Relaxed structures: Fm-3m Ir(110) on Pmmn Ag3Sn(100)

6 cells of Ir(110) on 2 of Ag3Sn(100), with [1-10] along [001]; the film is strained by +4.7% and −4.7% in the plane and −0.4% along its normal. The learned potential PET-MAD placed the film on the substrate, for up to three pairs of terminations. DFT then relaxed up to 6 Å on each side of the interface, with the rest of the substrate held and the rest of the film rigid, and the same atoms of each slab alone.

The interface (Ag30Ir54Sn10), relaxed in r2SCAN+rVV10:
94
Lattice="5.1652 0 0 0 12.0431 0 0 0 35.84" pbc="T T F"
Sn 0.898 0.003 6.662
Sn 0.898 6.025 6.662
Ag 3.447 1.488 6.919
Ag 0.903 3.01 6.904
Ag 3.447 4.535 6.92
Ag 3.447 7.51 6.919
Ag 0.903 9.031 6.904
Ag 3.447 10.557 6.92
Ag 4.311 0.001 9.267
Ag 1.71 1.463 9.26
Sn 4.273 3.013 9.279
Ag 1.707 4.561 9.26
Ag 4.311 6.023 9.267
Ag 1.71 7.484 9.26
Sn 4.273 9.035 9.279
Ag 1.707 10.582 9.26
Sn 0.869 0 11.668
Ag 3.425 1.506 11.668
Ag 0.894 3.011 11.668
Ag 3.425 4.516 11.668
Sn 0.869 6.021 11.668
Ag 3.425 7.527 11.668
Ag 0.894 9.032 11.668
Ag 3.425 10.537 11.668
Ag 4.276 12.039 13.991
Ag 1.675 1.468 14.052
Sn 4.261 3.036 14.092
Ag 1.767 4.506 14.102
Ag 4.247 6.018 14.104
Ag 1.769 7.529 14.097
Sn 4.259 9.002 14.087
Ag 1.678 10.577 14.051
Ag 3.401 1.401 16.255
Ag 3.402 10.626 16.259
Ag 0.84 3.064 16.392
Sn 0.871 6.022 16.359
Ag 0.841 8.975 16.375
Ag 3.404 4.173 16.909
Ag 3.405 7.848 16.92
Sn 0.824 12.027 17.105
Ir 2.127 1.988 18.65
Ir 4.705 6 18.639
Ir 4.701 1.994 18.652
Ir 2.145 6 18.655
Ir 2.127 10.014 18.65
Ir 4.702 10.007 18.652
Ir 0.836 3.994 19.904
Ir 3.419 3.993 19.912
Ir 0.836 8.007 19.904
Ir 3.42 8.007 19.913
Ir 0.834 12.022 19.947
Ir 3.416 12.022 19.907
Ir 2.125 1.985 21.275
Ir 4.709 1.986 21.278
Ir 2.127 6 21.288
Ir 4.712 6 21.276
Ir 2.125 10.015 21.275
Ir 4.709 10.015 21.278
Ir 0.836 3.996 22.613
Ir 3.418 3.993 22.618
Ir 0.835 8.005 22.614
Ir 3.418 8.008 22.618
Ir 0.836 12.022 22.641
Ir 3.418 12.022 22.619
Ir 2.127 1.986 23.976
Ir 4.71 1.986 23.976
Ir 2.127 6 23.976
Ir 4.71 6 23.976
Ir 2.127 10.014 23.976
Ir 4.71 10.014 23.976
Ir 0.837 3.993 25.292
Ir 3.419 3.993 25.292
Ir 0.837 8.007 25.292
Ir 3.419 8.007 25.292
Ir 0.837 12.021 25.292
Ir 3.419 12.021 25.292
Ir 2.128 1.987 26.657
Ir 4.71 1.987 26.657
Ir 2.128 6.001 26.657
Ir 4.71 6.001 26.657
Ir 2.128 10.016 26.657
Ir 4.71 10.016 26.657
Ir 0.84 3.993 28.054
Ir 3.423 3.993 28.054
Ir 0.84 8.007 28.054
Ir 3.423 8.007 28.054
Ir 0.84 12.021 28.054
Ir 3.423 12.021 28.054
Ir 2.134 1.984 29.236
Ir 4.716 1.984 29.236
Ir 2.134 5.998 29.236
Ir 4.716 5.998 29.236
Ir 2.134 10.012 29.236
Ir 4.716 10.012 29.236

The strained slab of Fm-3m Ir(110) alone (Ir54), relaxed in r2SCAN+rVV10:
54
Lattice="5.1652 0 0 0 12.0431 0 0 0 24" pbc="T T F"
Ir 2.135 1.981 6.755
Ir 4.717 1.981 6.755
Ir 2.135 5.996 6.755
Ir 4.717 5.995 6.755
Ir 2.135 10.01 6.754
Ir 4.717 10.01 6.755
Ir 0.844 3.988 7.91
Ir 3.426 3.988 7.911
Ir 0.844 8.003 7.911
Ir 3.426 8.002 7.91
Ir 0.844 12.017 7.911
Ir 3.426 12.017 7.911
Ir 2.135 1.981 9.332
Ir 4.718 1.981 9.332
Ir 2.135 5.996 9.332
Ir 4.718 5.996 9.332
Ir 2.135 10.01 9.332
Ir 4.718 10.01 9.333
Ir 0.844 3.989 10.662
Ir 3.426 3.989 10.662
Ir 0.844 8.003 10.662
Ir 3.426 8.003 10.662
Ir 0.844 12.017 10.662
Ir 3.426 12.017 10.662
Ir 2.135 1.981 12.007
Ir 4.718 1.981 12.007
Ir 2.135 5.995 12.007
Ir 4.718 5.995 12.007
Ir 2.135 10.01 12.007
Ir 4.718 10.01 12.007
Ir 0.845 3.988 13.323
Ir 3.427 3.988 13.323
Ir 0.845 8.002 13.323
Ir 3.427 8.002 13.323
Ir 0.845 12.017 13.323
Ir 3.427 12.017 13.323
Ir 2.136 1.982 14.688
Ir 4.718 1.982 14.688
Ir 2.136 5.997 14.688
Ir 4.718 5.997 14.688
Ir 2.136 10.011 14.688
Ir 4.718 10.011 14.688
Ir 0.848 3.988 16.086
Ir 3.43 3.988 16.086
Ir 0.848 8.002 16.086
Ir 3.43 8.002 16.086
Ir 0.848 12.017 16.086
Ir 3.43 12.017 16.086
Ir 2.141 1.979 17.268
Ir 4.724 1.979 17.268
Ir 2.141 5.993 17.268
Ir 4.724 5.993 17.268
Ir 2.141 10.008 17.268
Ir 4.724 10.008 17.268
